Relaxed structures from a DFT study of atomic H adsorbed on Ir(111) precovered with 15.5 Zn per nm²

They can include metastable forms and reference structures, such as a clean host or a free molecule. Learned potentials proposed many of the starting structures, and made any amorphous part.

A slab (HIr96Zn16), relaxed in rev-vdW-DF2 with the first 64 atoms held:
113
Lattice="10.9144 0 0 -5.4572 9.4522 0 0 0 27.5" pbc="T T F"
Ir 1.364 0.788 6
Ir 4.093 0.788 6
Ir 6.822 0.788 6
Ir 9.55 0.788 6
Ir 0 3.151 6
Ir 2.729 3.151 6
Ir 5.457 3.151 6
Ir 8.186 3.151 6
Ir -1.364 5.514 6
Ir 1.364 5.514 6
Ir 4.093 5.514 6
Ir 6.822 5.514 6
Ir -2.729 7.877 6
Ir 0 7.877 6
Ir 2.729 7.877 6
Ir 5.457 7.877 6
Ir 0 0 8.228
Ir 2.729 0 8.228
Ir 5.457 0 8.228
Ir 8.186 0 8.228
Ir -1.364 2.363 8.228
Ir 1.364 2.363 8.228
Ir 4.093 2.363 8.228
Ir 6.822 2.363 8.228
Ir -2.729 4.726 8.228
Ir 0 4.726 8.228
Ir 2.729 4.726 8.228
Ir 5.457 4.726 8.228
Ir -4.093 7.089 8.228
Ir -1.364 7.089 8.228
Ir 1.364 7.089 8.228
Ir 4.093 7.089 8.228
Ir 0 1.575 10.456
Ir 2.729 1.575 10.456
Ir 5.457 1.575 10.456
Ir 8.186 1.575 10.456
Ir -1.364 3.938 10.456
Ir 1.364 3.938 10.456
Ir 4.093 3.938 10.456
Ir 6.822 3.938 10.456
Ir -2.729 6.301 10.456
Ir 0 6.301 10.456
Ir 2.729 6.301 10.456
Ir 5.457 6.301 10.456
Ir -4.093 8.665 10.456
Ir -1.364 8.665 10.456
Ir 1.364 8.665 10.456
Ir 4.093 8.665 10.456
Ir 1.364 0.788 12.684
Ir 4.093 0.788 12.684
Ir 6.822 0.788 12.684
Ir 9.55 0.788 12.684
Ir 0 3.151 12.684
Ir 2.729 3.151 12.684
Ir 5.457 3.151 12.684
Ir 8.186 3.151 12.684
Ir -1.364 5.514 12.684
Ir 1.364 5.514 12.684
Ir 4.093 5.514 12.684
Ir 6.822 5.514 12.684
Ir -2.729 7.877 12.684
Ir 0 7.877 12.684
Ir 2.729 7.877 12.684
Ir 5.457 7.877 12.684
Ir 0.004 0.003 14.899
Ir 8.189 0.003 14.901
Ir -1.36 2.361 14.909
Ir 1.364 2.358 14.899
Ir 4.096 2.364 14.892
Ir 6.829 2.359 14.9
Ir -2.722 4.721 14.9
Ir -0.001 4.722 14.901
Ir 2.727 4.721 14.905
Ir 5.464 4.722 14.905
Ir -4.092 7.087 14.892
Ir -1.361 7.087 14.894
Ir 1.37 7.086 14.895
Ir 4.096 7.093 14.905
Ir -2.725 9.45 14.894
Ir 0.003 9.451 14.894
Ir 0.011 1.569 17.14
Ir 2.743 1.569 17.112
Ir 5.463 1.57 17.111
Ir 8.193 1.569 17.14
Ir -1.355 3.935 17.14
Ir 1.378 3.933 17.124
Ir 4.103 3.931 17.127
Ir 6.829 3.934 17.124
Ir -2.721 6.3 17.111
Ir 0.012 6.299 17.111
Ir 2.737 6.297 17.127
Ir 5.469 6.297 17.127
Ir -4.08 8.655 17.112
Ir -1.353 8.658 17.121
Ir 1.373 8.656 17.112
Ir 4.104 8.655 17.123
Zn 1.414 0.759 19.286
Zn 4.102 0.783 19.311
Zn 6.788 0.759 19.285
Zn 9.562 0.769 19.327
Zn 0.022 3.149 19.328
Zn 2.738 3.138 19.314
Zn 5.469 3.138 19.314
Zn 8.185 3.151 19.329
Zn 1.369 5.51 19.314
Zn 4.104 5.507 19.312
Zn 6.838 5.51 19.314
Zn -1.356 5.557 19.284
Zn -2.72 7.871 19.311
Zn 0.012 7.87 19.312
Zn 2.734 7.875 19.314
Zn 5.472 7.875 19.314
H -1.362 2.365 20.36

A slab (HIr96Zn16), relaxed in rev-vdW-DF2 with the first 64 atoms held:
113
Lattice="10.9144 0 0 -5.4572 9.4522 0 0 0 27.5" pbc="T T F"
Ir 1.364 0.788 6
Ir 4.093 0.788 6
Ir 6.822 0.788 6
Ir 9.55 0.788 6
Ir 0 3.151 6
Ir 2.729 3.151 6
Ir 5.457 3.151 6
Ir 8.186 3.151 6
Ir -1.364 5.514 6
Ir 1.364 5.514 6
Ir 4.093 5.514 6
Ir 6.822 5.514 6
Ir -2.729 7.877 6
Ir 0 7.877 6
Ir 2.729 7.877 6
Ir 5.457 7.877 6
Ir 0 0 8.228
Ir 2.729 0 8.228
Ir 5.457 0 8.228
Ir 8.186 0 8.228
Ir -1.364 2.363 8.228
Ir 1.364 2.363 8.228
Ir 4.093 2.363 8.228
Ir 6.822 2.363 8.228
Ir -2.729 4.726 8.228
Ir 0 4.726 8.228
Ir 2.729 4.726 8.228
Ir 5.457 4.726 8.228
Ir -4.093 7.089 8.228
Ir -1.364 7.089 8.228
Ir 1.364 7.089 8.228
Ir 4.093 7.089 8.228
Ir 0 1.575 10.456
Ir 2.729 1.575 10.456
Ir 5.457 1.575 10.456
Ir 8.186 1.575 10.456
Ir -1.364 3.938 10.456
Ir 1.364 3.938 10.456
Ir 4.093 3.938 10.456
Ir 6.822 3.938 10.456
Ir -2.729 6.301 10.456
Ir 0 6.301 10.456
Ir 2.729 6.301 10.456
Ir 5.457 6.301 10.456
Ir -4.093 8.665 10.456
Ir -1.364 8.665 10.456
Ir 1.364 8.665 10.456
Ir 4.093 8.665 10.456
Ir 1.364 0.788 12.684
Ir 4.093 0.788 12.684
Ir 6.822 0.788 12.684
Ir 9.55 0.788 12.684
Ir 0 3.151 12.684
Ir 2.729 3.151 12.684
Ir 5.457 3.151 12.684
Ir 8.186 3.151 12.684
Ir -1.364 5.514 12.684
Ir 1.364 5.514 12.684
Ir 4.093 5.514 12.684
Ir 6.822 5.514 12.684
Ir -2.729 7.877 12.684
Ir 0 7.877 12.684
Ir 2.729 7.877 12.684
Ir 5.457 7.877 12.684
Ir 0.003 0.006 14.91
Ir -1.361 2.365 14.903
Ir 1.37 2.363 14.896
Ir 4.099 2.36 14.891
Ir 6.827 2.361 14.896
Ir -2.719 4.722 14.904
Ir 0.008 4.721 14.907
Ir 2.732 4.722 14.896
Ir 5.462 4.726 14.892
Ir -4.092 7.089 14.888
Ir -1.356 7.082 14.904
Ir 1.364 7.085 14.903
Ir 4.089 7.084 14.91
Ir -2.726 9.448 14.892
Ir 0.004 9.448 14.896
Ir 2.733 9.45 14.899
Ir 0.014 1.572 17.135
Ir 2.744 1.56 17.105
Ir 5.471 1.567 17.122
Ir 8.195 1.568 17.12
Ir -1.351 3.937 17.145
Ir 1.387 3.925 17.129
Ir 4.114 3.932 17.105
Ir 6.832 3.933 17.118
Ir -2.734 6.304 17.106
Ir 0.008 6.291 17.145
Ir 2.739 6.291 17.135
Ir 5.466 6.296 17.121
Ir -4.083 8.659 17.121
Ir -1.355 8.658 17.118
Ir 1.375 8.66 17.121
Ir 4.101 8.66 17.128
Zn 1.384 0.779 19.307
Zn 4.121 0.759 19.315
Zn 6.84 0.777 19.314
Zn 9.56 0.787 19.317
Zn 2.842 3.085 19.259
Zn 5.496 3.14 19.315
Zn 8.184 3.143 19.304
Zn 0.004 3.152 19.332
Zn 1.365 5.51 19.332
Zn 4.11 5.501 19.307
Zn 6.814 5.511 19.315
Zn -1.438 5.556 19.289
Zn -2.73 7.885 19.315
Zn 0.006 7.882 19.304
Zn 2.734 7.869 19.317
Zn 5.462 7.874 19.311
H 0.6 4.379 20.464

A slab (HIr96Zn16), relaxed in rev-vdW-DF2 with the first 64 atoms held:
113
Lattice="10.9144 0 0 -5.4572 9.4522 0 0 0 27.5" pbc="T T F"
Ir 1.364 0.788 6
Ir 4.093 0.788 6
Ir 6.822 0.788 6
Ir 9.55 0.788 6
Ir 0 3.151 6
Ir 2.729 3.151 6
Ir 5.457 3.151 6
Ir 8.186 3.151 6
Ir -1.364 5.514 6
Ir 1.364 5.514 6
Ir 4.093 5.514 6
Ir 6.822 5.514 6
Ir -2.729 7.877 6
Ir 0 7.877 6
Ir 2.729 7.877 6
Ir 5.457 7.877 6
Ir 0 0 8.228
Ir 2.729 0 8.228
Ir 5.457 0 8.228
Ir 8.186 0 8.228
Ir -1.364 2.363 8.228
Ir 1.364 2.363 8.228
Ir 4.093 2.363 8.228
Ir 6.822 2.363 8.228
Ir -2.729 4.726 8.228
Ir 0 4.726 8.228
Ir 2.729 4.726 8.228
Ir 5.457 4.726 8.228
Ir -4.093 7.089 8.228
Ir -1.364 7.089 8.228
Ir 1.364 7.089 8.228
Ir 4.093 7.089 8.228
Ir 0 1.575 10.456
Ir 2.729 1.575 10.456
Ir 5.457 1.575 10.456
Ir 8.186 1.575 10.456
Ir -1.364 3.938 10.456
Ir 1.364 3.938 10.456
Ir 4.093 3.938 10.456
Ir 6.822 3.938 10.456
Ir -2.729 6.301 10.456
Ir 0 6.301 10.456
Ir 2.729 6.301 10.456
Ir 5.457 6.301 10.456
Ir -4.093 8.665 10.456
Ir -1.364 8.665 10.456
Ir 1.364 8.665 10.456
Ir 4.093 8.665 10.456
Ir 1.364 0.788 12.684
Ir 4.093 0.788 12.684
Ir 6.822 0.788 12.684
Ir 9.55 0.788 12.684
Ir 0 3.151 12.684
Ir 2.729 3.151 12.684
Ir 5.457 3.151 12.684
Ir 8.186 3.151 12.684
Ir -1.364 5.514 12.684
Ir 1.364 5.514 12.684
Ir 4.093 5.514 12.684
Ir 6.822 5.514 12.684
Ir -2.729 7.877 12.684
Ir 0 7.877 12.684
Ir 2.729 7.877 12.684
Ir 5.457 7.877 12.684
Ir 0.004 -0.001 14.885
Ir -1.359 2.36 14.886
Ir 1.367 2.36 14.885
Ir 4.099 2.36 14.896
Ir 6.823 2.36 14.897
Ir -2.725 4.726 14.897
Ir 0.005 4.734 14.909
Ir 2.732 4.726 14.896
Ir 5.461 4.724 14.897
Ir -4.087 7.086 14.895
Ir -1.357 7.089 14.908
Ir 1.366 7.088 14.908
Ir 4.095 7.086 14.896
Ir -2.716 9.445 14.911
Ir 0.005 9.446 14.908
Ir 2.724 9.444 14.909
Ir 0.01 1.57 17.112
Ir 2.732 1.576 17.108
Ir 5.467 1.573 17.119
Ir 8.203 1.575 17.107
Ir -1.356 3.924 17.107
Ir 1.377 3.923 17.108
Ir 4.104 3.932 17.123
Ir 6.832 3.932 17.124
Ir -2.722 6.294 17.119
Ir 2.742 6.294 17.119
Ir 5.468 6.295 17.123
Ir -4.091 8.661 17.108
Ir 4.113 8.661 17.108
Ir 0.01 6.293 17.163
Ir -1.355 8.659 17.161
Ir 1.377 8.66 17.163
Zn 1.368 0.785 19.307
Zn 4.074 0.829 19.285
Zn 6.861 0.833 19.284
Zn 9.568 0.786 19.306
Zn 0.011 3.136 19.306
Zn 2.738 3.143 19.313
Zn 8.2 3.143 19.314
Zn 5.468 3.153 19.317
Zn -1.384 5.457 19.284
Zn 1.403 5.458 19.283
Zn 4.112 5.503 19.317
Zn 6.825 5.504 19.317
Zn -2.774 7.872 19.285
Zn 2.796 7.87 19.284
Zn 5.468 7.872 19.313
Zn 0.012 7.868 19.355
H 0.034 7.863 20.925

A slab (HIr96Zn16), relaxed in rev-vdW-DF2 with the first 64 atoms held:
113
Lattice="10.9144 0 0 -5.4572 9.4522 0 0 0 27.5" pbc="T T F"
Ir 1.364 0.788 6
Ir 4.093 0.788 6
Ir 6.822 0.788 6
Ir 9.55 0.788 6
Ir 0 3.151 6
Ir 2.729 3.151 6
Ir 5.457 3.151 6
Ir 8.186 3.151 6
Ir -1.364 5.514 6
Ir 1.364 5.514 6
Ir 4.093 5.514 6
Ir 6.822 5.514 6
Ir -2.729 7.877 6
Ir 0 7.877 6
Ir 2.729 7.877 6
Ir 5.457 7.877 6
Ir 0 0 8.228
Ir 2.729 0 8.228
Ir 5.457 0 8.228
Ir 8.186 0 8.228
Ir -1.364 2.363 8.228
Ir 1.364 2.363 8.228
Ir 4.093 2.363 8.228
Ir 6.822 2.363 8.228
Ir -2.729 4.726 8.228
Ir 0 4.726 8.228
Ir 2.729 4.726 8.228
Ir 5.457 4.726 8.228
Ir -4.093 7.089 8.228
Ir -1.364 7.089 8.228
Ir 1.364 7.089 8.228
Ir 4.093 7.089 8.228
Ir 0 1.575 10.456
Ir 2.729 1.575 10.456
Ir 5.457 1.575 10.456
Ir 8.186 1.575 10.456
Ir -1.364 3.938 10.456
Ir 1.364 3.938 10.456
Ir 4.093 3.938 10.456
Ir 6.822 3.938 10.456
Ir -2.729 6.301 10.456
Ir 0 6.301 10.456
Ir 2.729 6.301 10.456
Ir 5.457 6.301 10.456
Ir -4.093 8.665 10.456
Ir -1.364 8.665 10.456
Ir 1.364 8.665 10.456
Ir 4.093 8.665 10.456
Ir 1.364 0.788 12.684
Ir 4.093 0.788 12.684
Ir 6.822 0.788 12.684
Ir 9.55 0.788 12.684
Ir 0 3.151 12.684
Ir 2.729 3.151 12.684
Ir 5.457 3.151 12.684
Ir 8.186 3.151 12.684
Ir -1.364 5.514 12.684
Ir 1.364 5.514 12.684
Ir 4.093 5.514 12.684
Ir 6.822 5.514 12.684
Ir -2.729 7.877 12.684
Ir 0 7.877 12.684
Ir 2.729 7.877 12.684
Ir 5.457 7.877 12.684
Ir -1.361 2.363 14.897
Ir 1.369 2.371 14.909
Ir 4.097 2.363 14.896
Ir 6.825 2.361 14.898
Ir -2.723 4.723 14.896
Ir 0.008 4.726 14.909
Ir 2.73 4.726 14.909
Ir 5.459 4.723 14.896
Ir -4.09 7.089 14.886
Ir -1.352 7.082 14.911
Ir 1.369 7.083 14.909
Ir 4.089 7.081 14.908
Ir -5.452 9.449 14.887
Ir -2.726 9.45 14.886
Ir 0.006 9.449 14.896
Ir 2.73 9.449 14.897
Ir 0.009 1.561 17.108
Ir 2.741 1.56 17.109
Ir 5.467 1.569 17.124
Ir 8.197 1.569 17.125
Ir -1.358 3.931 17.119
Ir 4.106 3.931 17.12
Ir 6.832 3.933 17.124
Ir -2.727 6.299 17.109
Ir 5.477 6.298 17.108
Ir -4.083 8.659 17.113
Ir -1.361 8.665 17.109
Ir 1.374 8.663 17.12
Ir 4.11 8.665 17.108
Ir 1.374 3.93 17.163
Ir 0.008 6.296 17.161
Ir 2.741 6.297 17.163
Zn 1.374 0.775 19.308
Zn 4.102 0.78 19.314
Zn 6.832 0.789 19.319
Zn 9.563 0.78 19.315
Zn -0.02 3.095 19.286
Zn 2.767 3.096 19.286
Zn 5.475 3.14 19.318
Zn 8.19 3.141 19.319
Zn -1.409 5.51 19.286
Zn 4.159 5.508 19.285
Zn 6.832 5.51 19.314
Zn -2.724 7.874 19.308
Zn -0.019 7.917 19.287
Zn 2.767 7.921 19.286
Zn 5.473 7.874 19.308
Zn 1.375 5.507 19.353
H 1.397 5.495 20.922
